Relaxed surfaces of BaFeO4 (Pnma)

Miller indices refer to the conventional cell with roughly a = 9.1 Å, b = 5.5 Å, c = 7.3 Å. A slab's termination, or an adsorbate's site, needn't be the most stable one. Unless it was free, the lattice is the bulk crystal's, which may come from another functional.

A (110) slab (12 Ba, 12 Fe and 48 O atoms), relaxed in r2SCAN:
72
Lattice="7.3185 0 0 0 10.6237 0 0 0 29.2779" pbc="T T F"
O 0.851 5.22 7.341
O 3.34 0.267 7.444
O 1.755 4.529 7.752
O 0.969 8.376 8.377
Ba 0.825 0.277 8.583
Fe 4.062 10.012 8.578
O 5.679 9.765 8.756
O 5.003 4.384 9.101
O 3.6 6.78 9.277
Ba 6.245 6.982 9.345
Fe 2.264 7.842 9.4
O 6.374 2.07 9.453
O 3.056 9.587 9.858
Fe 5.996 3.537 10.064
O 7.296 4.481 10.388
O 2.39 1.887 10.615
O 1.373 7.133 10.704
Ba 2.744 4.786 10.849
O 0.446 0.209 11.322
Ba 4.992 0.477 11.549
O 5.16 3.241 11.47
O 6.083 8.513 11.6
Fe 1.522 1.328 11.887
O 4.897 6.161 11.887
Fe 5.197 7.58 12.634
O 0.82 2.539 12.698
O 2.53 0.513 12.908
Ba 1.183 8.555 13.011
O 1.366 5.754 13.135
O 3.897 8.429 13.095
O 3.462 4.242 13.734
Ba 6.252 4.332 13.776
O 6.138 7.222 13.932
O 4.99 1.845 13.956
O 6.512 10.315 14.004
Fe 2.304 5.198 14.365
Fe 5.964 0.92 14.913
O 1.33 4.274 15.322
O 2.853 6.427 15.274
O 2.479 9.52 15.346
Ba 2.593 1.786 15.502
O 7.122 1.877 15.544
O 5.025 0.364 16.143
O 0.238 8.313 16.183
Ba 4.842 8.187 16.267
O 6.189 5.606 16.37
O 4.479 3.579 16.58
Fe 1.538 9.162 16.644
Fe 5.181 4.79 17.391
O 1.238 10.581 17.391
Ba 1.333 5.642 17.729
O 2.424 8.229 17.678
O 1.501 2.878 17.808
O 4.105 5.91 17.956
Ba 6.404 1.332 18.429
O 5.033 9.609 18.574
O 6.05 4.231 18.663
O 3.637 1.638 18.89
Fe 2.337 2.582 19.214
O 6.715 7.155 19.42
O 2.715 4.048 19.825
Fe 5.923 8.9 19.877
Ba 2.586 9.76 19.933
O 7.259 9.962 20.001
O 1.344 1.734 20.177
O 2.019 6.977 20.522
Ba 4.484 5.841 20.695
Fe 0.403 6.73 20.7
O 4.628 8.366 20.9
O 5.414 1.589 21.526
O 6.999 5.851 21.834
O 4.51 0.898 21.936

A (110) slab (12 Ba, 12 Fe and 48 O atoms), relaxed in r2SCAN:
72
Lattice="7.3185 0 0 0 10.6237 0 0 0 30.5651" pbc="T T F"
O 2.687 1.443 7.934
O 0.307 0.303 8.63
O 6.318 8.292 8.689
O 5.125 5.861 8.843
Ba 4.867 10.609 8.873
Fe 1.595 1.187 9.105
Fe 5.278 7.312 9.503
O 3.891 8.2 9.67
O 1.157 2.514 9.947
O 2.45 0.228 10.195
O 1.366 5.7 10.153
Ba 1.15 8.462 10.465
O 5.065 1.768 10.916
Ba 6.365 4.298 10.936
O 5.979 7.078 10.992
O 3.598 4.37 11.061
O 6.296 10.085 11.231
Fe 2.328 5.312 11.415
Fe 5.909 0.846 12.008
O 2.726 6.704 12.178
Ba 2.581 1.93 12.432
O 1.368 4.44 12.457
O 7.154 1.718 12.571
O 2.432 9.685 12.665
O 4.914 0.452 13.243
O 0.293 8.234 13.228
Ba 4.825 8.111 13.289
O 6.115 5.568 13.375
O 4.67 3.351 13.689
Fe 1.461 9.169 13.886
Fe 5.134 4.733 14.406
O 0.906 10.431 14.739
O 1.3 2.884 14.825
O 3.919 5.728 14.831
Ba 1.162 5.718 14.943
O 2.382 8.239 14.885
Ba 6.173 1.507 15.604
O 3.416 1.497 15.718
O 6.036 4.341 15.724
O 4.954 9.609 15.663
O 6.43 7.417 15.81
Fe 2.202 2.492 16.143
Fe 5.875 8.679 16.663
O 2.665 3.874 16.86
O 1.22 1.656 17.173
O 2.421 6.772 17.305
O 7.042 9.615 17.321
Ba 2.51 9.737 17.258
O 4.903 8.163 17.883
O 0.181 5.506 17.978
O 5.967 2.784 18.091
Ba 4.754 5.295 18.116
O 4.608 0.521 18.371
Fe 1.426 6.378 18.54
Fe 5.007 1.912 19.133
O 1.039 7.763 19.318
O 3.738 2.855 19.487
O 1.357 0.146 19.556
Ba 0.971 2.926 19.611
O 2.271 5.456 19.632
Ba 6.186 9.386 20.083
O 5.97 1.524 20.395
O 4.885 6.996 20.353
O 6.179 4.71 20.601
O 3.445 9.648 20.879
Fe 2.058 10.536 21.045
Fe 5.74 6.038 21.443
O 2.21 1.363 21.706
Ba 2.468 7.239 21.675
O 7.027 6.923 21.919
O 1.017 9.556 21.86
O 4.649 5.781 22.615

A (210) slab (12 Ba, 12 Fe and 48 O atoms), relaxed in r2SCAN:
72
Lattice="7.3185 0 0 0 14.2218 0 0 0 26.0194" pbc="T T F"
O 4.931 3.913 7.794
O 6.083 11.027 7.795
O 6.225 6.244 8.371
O 4.788 13.356 8.373
O 1.079 3.123 8.882
Fe 5.161 5.091 8.865
O 2.613 10.235 8.882
Fe 5.852 12.203 8.868
O 3.274 1.521 9.173
Ba 5.978 1.629 9.215
O 0.417 8.632 9.172
Ba 5.032 8.741 9.215
O 3.797 5.866 9.359
O 7.215 12.978 9.364
Fe 2.058 2.307 9.909
Fe 1.633 9.418 9.908
Ba 1.1 5.744 9.977
Ba 2.594 12.855 9.978
O 5.884 4.343 10.169
O 5.127 11.451 10.169
O 1.118 1.144 10.615
O 2.574 8.255 10.614
O 2.552 3.34 11.087
O 1.139 10.449 11.087
O 6.352 7.08 11.287
O 4.661 14.189 11.287
O 5.982 2.149 11.918
O 5.028 9.259 11.918
O 2.369 6.143 12.444
O 1.323 13.256 12.445
Fe 5.073 0.919 12.534
Fe 5.938 8.03 12.534
Ba 4.716 4.496 12.633
Ba 6.294 11.608 12.633
O 0.172 4.651 12.661
O 3.52 11.762 12.66
O 3.831 1.569 13.358
Ba 1.057 1.724 13.386
O 7.179 8.68 13.359
Ba 2.635 8.835 13.387
Fe 1.413 5.302 13.486
Fe 2.279 12.413 13.486
O 6.029 0.077 13.576
O 4.983 7.186 13.575
O 2.323 4.072 14.102
O 1.369 11.183 14.101
O 1.002 6.253 14.732
O 2.692 13.362 14.733
O 6.211 2.881 14.933
O 4.798 9.993 14.932
O 4.777 5.077 15.405
O 6.234 12.188 15.406
O 2.225 1.878 15.85
O 1.468 8.991 15.85
Ba 4.759 0.476 16.043
Ba 6.253 7.587 16.042
Fe 5.718 3.913 16.111
Fe 5.292 11.024 16.111
O 0.137 0.354 16.66
O 3.556 7.464 16.655
Ba 2.319 4.591 16.805
O 6.934 4.699 16.846
Ba 1.373 11.701 16.804
O 4.077 11.81 16.848
O 4.738 3.097 17.137
O 6.272 10.207 17.137
Fe 1.501 1.129 17.154
Fe 2.193 8.24 17.152
O 1.129 7.087 17.646
O 2.565 14.198 17.649
O 1.272 2.307 18.225
O 2.424 9.415 18.225

A (001) slab (8 Ba, 8 Fe and 32 O atoms), relaxed in r2SCAN:
48
Lattice="5.4588 0 0 0 9.114 0 0 0 29.8848" pbc="T T F"
O 4.516 6.376 7.857
O 4.661 3.683 8.282
O 2.747 0.769 8.815
O 0.011 0.657 8.919
Fe 4.334 5.135 8.894
Ba 1.438 7.464 8.971
O 2.844 5.196 9.622
Fe 4.069 0.574 9.756
Ba 1.291 2.876 10.096
O 0.002 5.381 10.093
O 3.957 8.197 10.434
O 4.083 1.776 10.873
O 1.35 7.306 11.602
O 1.378 0.901 12.057
Ba 4.049 6.206 12.355
O 2.629 3.797 12.451
O 5.453 3.786 12.584
Fe 1.337 8.525 12.698
Fe 1.356 3.989 13.483
O 5.447 8.347 13.613
Ba 4.02 1.657 13.68
O 2.639 8.321 13.673
O 1.411 5.487 14.099
O 1.434 2.801 14.596
O 4.166 6.269 15.176
O 4.135 3.584 15.676
O 5.371 0.753 16.099
Ba 1.29 7.415 16.093
O 2.72 0.723 16.161
Fe 4.086 5.083 16.291
Fe 4.069 0.547 17.075
O 2.726 5.289 17.191
O 5.36 5.272 17.321
Ba 1.325 2.866 17.418
O 4.114 8.169 17.714
O 4.08 1.764 18.172
O 1.357 7.295 18.9
O 1.228 0.874 19.337
O 2.739 3.69 19.68
Ba 4.026 6.197 19.676
Fe 1.344 8.499 20.017
O 0.122 3.878 20.151
Ba 4.176 1.608 20.804
O 2.748 8.417 20.85
Fe 1.611 3.937 20.88
O 0.025 8.302 20.962
O 1.941 5.387 21.493
O 1.791 2.694 21.915

A (211) slab (16 Ba, 16 Fe and 64 O atoms), relaxed in r2SCAN with the first 40 atoms held:
96
Lattice="9.1301 0 0 -2.6025 12.6353 0 0 0 28.9934" pbc="T T F"
Ba 0.097 6.546 12.196
O 0.264 1.658 12.396
Fe 1.951 9.632 12.355
O -1.925 11.372 12.451
Fe 8.481 2.971 12.712
O -1.486 8.757 12.683
Ba 4.468 12.291 12.792
O 6.924 2.48 12.919
O 4.809 4.606 12.918
Ba 4.662 7.431 13.045
Fe 3.252 4.116 13.125
O 1.486 10.965 13.155
O 2.338 5.428 13.441
O 1.925 8.35 13.386
Fe -1.951 10.091 13.482
Ba 2.506 0.541 13.642
O -0.184 3.824 14.012
O 5.623 9.903 13.981
O 6.904 6.232 14.212
O 3.227 3.137 14.448
O 5.242 0.919 14.546
O -1.037 10.459 14.781
O 8.653 0.232 14.981
O 0.244 6.788 15.013
Ba 5.963 3.515 15.352
Fe -1.313 6.601 15.511
O 3.941 8.342 15.607
O 3.528 11.263 15.552
O 4.381 5.726 15.839
Ba 1.205 9.261 15.948
Fe 2.614 12.576 15.868
O 1.545 1.576 16.074
O 1.058 12.085 16.076
Ba 1.398 4.4 16.202
Fe -0.012 1.085 16.281
O 7.352 7.934 16.311
O 7.792 5.319 16.542
O 8.205 2.398 16.597
Fe 3.916 7.06 16.638
Ba 5.77 10.146 16.798
O 4.396 12.095 7.895
O 2.629 7.114 8.341
O 0.419 0.033 8.637
O 6.382 6.086 8.672
Fe 7.955 0.029 9.052
O 3.842 1.739 9.205
Ba 3.421 9.549 9.244
O 3.626 4.777 9.339
O 1.567 11.653 9.399
O 7.597 1.535 9.617
Fe 2.638 6.059 9.577
Ba 1.239 2.608 9.776
Fe 6.69 7.127 9.843
O -0.902 7.694 9.829
O 5.757 8.51 9.847
O 1.156 5.409 9.891
Ba -1.278 10.446 10.054
Fe 3.916 0.426 10.174
O 5.249 11.529 10.28
Ba 5.705 3.595 10.471
O 2.414 0.312 10.88
O 3.08 6.938 10.904
O 1.074 9.297 11.026
O 6.494 6.313 11.28
O 4.988 0.753 11.368
O -0.643 3.929 11.373
O 2.821 3.215 11.843
O 3.525 9.832 11.889
O 2.341 6.859 17.104
O 5.648 0.841 17.151
O -0.018 0.127 17.62
O 3.481 3.303 17.626
O -0.627 10.378 17.714
O 4.792 7.395 17.968
O 6.055 3.744 18.114
O 2.786 9.754 18.088
Ba 2.764 0.461 18.523
O 0.616 5.162 18.713
Fe 4.553 3.63 18.819
Ba 7.144 6.245 18.94
O 0.109 8.181 19.147
O 4.711 11.282 19.102
Ba 7.229 1.448 19.218
O 6.768 8.997 19.164
Fe -0.824 9.564 19.151
O 0.873 2.521 19.377
Fe 3.228 10.632 19.416
O 4.299 5.039 19.594
Ba 2.446 7.141 19.75
O 2.241 11.915 19.654
O 4.628 2.317 19.789
Fe 0.514 4.026 19.941
O -0.516 10.605 20.322
O 8.05 4.021 20.356
O 3.237 9.577 20.652
O 1.47 4.597 21.097
